Relaxed surfaces of CoAsTe (Pmn21)

Miller indices refer to the conventional cell with roughly a = 3.7 Å, b = 5.0 Å, c = 6.0 Å. A slab's termination, or an adsorbate's site, needn't be the most stable one. Unless it was free, the lattice is the bulk crystal's, which may come from another functional.

A (110) slab (10 As, 10 Co and 10 Te atoms), relaxed in r2SCAN+rVV10:
30
Lattice="5.9632 0 0 0 6.1775 0 0 0 27.4445" pbc="T T F"
Te 3.791 4.279 7.186
As 5.09 1.353 7.369
Co 3.095 0.392 7.935
Co 5.937 3.328 8.075
Te 0.814 5.677 8.244
As 2.181 2.541 8.44
Te 3.796 0.167 10.19
As 5.127 3.306 10.166
Co 3.016 2.474 10.753
Co 0.049 5.396 10.79
Te 0.8 1.549 11.374
As 2.18 4.597 11.407
As 5.178 5.463 13.049
Te 3.786 2.327 13.129
Co 3.034 4.666 13.668
Co 0.052 1.406 13.776
Te 0.805 3.745 14.316
As 2.196 0.609 14.396
As 5.162 1.475 16.037
Te 3.782 4.523 16.071
Co 3.031 0.676 16.655
Co 0.035 3.598 16.692
As 2.145 2.766 17.279
Te 0.815 5.905 17.254
As 5.163 3.531 19.005
Te 3.795 0.395 19.2
Co 2.955 2.744 19.37
Co 0.113 5.68 19.51
As 2.109 4.72 20.075
Te 0.809 1.794 20.259
